Relaxed crystal structures

HoY3Fe4Ge8O28 (P1), relaxed in r2SCAN+U:
{"group": "P1", "cell": {"a": 6.701, "b": 8.519, "c": 9.687, "alpha": 90.66, "beta": 79.75, "gamma": 90.36}, "sites": [["Ho", "1a", -0.0028, -0.0024, -0.0083], ["Y", "1a", -0.0079, 0.4185, 0.0031], ["Y", "1a", 0.4973, 0.4969, 0.4922], ["Y", "1a", 0.4921, 0.9186, 0.5027], ["Fe", "1a", 0.4919, 0.5101, 0.9959], ["Fe", "1a", 0.4974, 0.9044, 0.9988], ["Fe", "1a", 0.9919, 0.0099, 0.4961], ["Fe", "1a", 0.9975, 0.4041, 0.4987], ["Ge", "1a", 0.1998, 0.7046, 0.2762], ["Ge", "1a", 0.2243, 0.2064, 0.6969], ["Ge", "1a", 0.2645, 0.7082, 0.7985], ["Ge", "1a", 0.2893, 0.2092, 0.2181], ["Ge", "1a", 0.7001, 0.2044, 0.7766], ["Ge", "1a", 0.7248, 0.707, 0.1963], ["Ge", "1a", 0.7652, 0.2071, 0.2979], ["Ge", "1a", 0.7896, 0.7099, 0.7186], ["O", "1a", -0.0029, 0.6929, 0.1809], ["O", "1a", 0.0912, 0.2059, 0.3655], ["O", "1a", 0.0944, 0.2092, 0.8672], ["O", "1a", 0.207, 0.5413, 0.3849], ["O", "1a", 0.1999, 0.871, 0.3847], ["O", "1a", 0.2057, 0.0269, 0.6107], ["O", "1a", 0.2192, 0.3831, 0.6084], ["O", "1a", 0.2819, 0.8877, 0.885], ["O", "1a", 0.2705, 0.531, 0.8863], ["O", "1a", 0.2871, 0.0432, 0.1092], ["O", "1a", 0.283, 0.3729, 0.1099], ["O", "1a", 0.3935, 0.7053, 0.6279], ["O", "1a", 0.3987, 0.7091, 0.1293], ["O", "1a", 0.4927, 0.2173, 0.313], ["O", "1a", 0.4966, 0.1933, 0.6819], ["O", "1a", 0.5904, 0.7062, 0.8654], ["O", "1a", 0.5957, 0.71, 0.3668], ["O", "1a", 0.7, 0.3711, 0.8848], ["O", "1a", 0.7085, 0.0414, 0.8854], ["O", "1a", 0.7057, 0.5271, 0.1106], ["O", "1a", 0.7206, 0.8836, 0.1075], ["O", "1a", 0.7713, 0.0303, 0.3861], ["O", "1a", 0.7827, 0.3866, 0.3843], ["O", "1a", 0.7894, 0.5436, 0.6098], ["O", "1a", 0.7825, 0.8733, 0.6102], ["O", "1a", 0.8981, 0.2087, 0.6292], ["O", "1a", 0.895, 0.2041, 0.1275], ["O", "1a", 0.992, 0.7198, 0.8143]]}

HoY3Fe4Ge8O28 (P1), relaxed in PBEsol:
{"group": "P1", "cell": {"a": 6.581, "b": 8.598, "c": 9.713, "alpha": 91.5, "beta": 80.47, "gamma": 90.88}, "sites": [["Ho", "1a", 0.0045, -0.0004, -0.0145], ["Y", "1a", -0.0106, 0.4158, 0.008], ["Y", "1a", 0.5046, 0.4992, 0.486], ["Y", "1a", 0.4894, 0.916, 0.5077], ["Fe", "1a", 0.4896, 0.5007, 0.992], ["Fe", "1a", 0.5044, 0.9139, 1.0015], ["Fe", "1a", 0.9896, 0.0006, 0.4922], ["Fe", "1a", 1.0044, 0.4138, 0.5013], ["Ge", "1a", 0.1992, 0.7004, 0.273], ["Ge", "1a", 0.2106, 0.2054, 0.6921], ["Ge", "1a", 0.2827, 0.7096, 0.802], ["Ge", "1a", 0.2946, 0.2137, 0.2201], ["Ge", "1a", 0.6993, 0.2001, 0.7733], ["Ge", "1a", 0.7112, 0.7059, 0.1917], ["Ge", "1a", 0.7834, 0.2085, 0.3014], ["Ge", "1a", 0.7949, 0.7145, 0.7207], ["O", "1a", -0.005, 0.6773, 0.1758], ["O", "1a", 0.0837, 0.2031, 0.3616], ["O", "1a", 0.0993, 0.2115, 0.8676], ["O", "1a", 0.2126, 0.5406, 0.3835], ["O", "1a", 0.1962, 0.8679, 0.383], ["O", "1a", 0.1987, 0.0211, 0.6085], ["O", "1a", 0.2311, 0.3831, 0.6044], ["O", "1a", 0.2944, 0.8938, 0.8855], ["O", "1a", 0.2627, 0.5314, 0.8892], ["O", "1a", 0.2958, 0.0465, 0.1099], ["O", "1a", 0.2818, 0.3739, 0.11], ["O", "1a", 0.3935, 0.7028, 0.6263], ["O", "1a", 0.4106, 0.712, 0.1319], ["O", "1a", 0.4993, 0.2349, 0.3172], ["O", "1a", 0.4946, 0.1777, 0.6764], ["O", "1a", 0.5833, 0.7033, 0.8617], ["O", "1a", 0.6003, 0.7122, 0.3673], ["O", "1a", 0.6961, 0.3679, 0.8831], ["O", "1a", 0.7138, 0.0406, 0.8839], ["O", "1a", 0.6987, 0.5213, 0.1084], ["O", "1a", 0.7322, 0.8835, 0.1038], ["O", "1a", 0.7635, 0.0308, 0.3891], ["O", "1a", 0.7946, 0.3929, 0.3852], ["O", "1a", 0.7981, 0.547, 0.6106], ["O", "1a", 0.7814, 0.8741, 0.6102], ["O", "1a", 0.9103, 0.2116, 0.632], ["O", "1a", 0.8948, 0.2017, 0.1259], ["O", "1a", 0.9987, 0.7375, 0.8183]]}
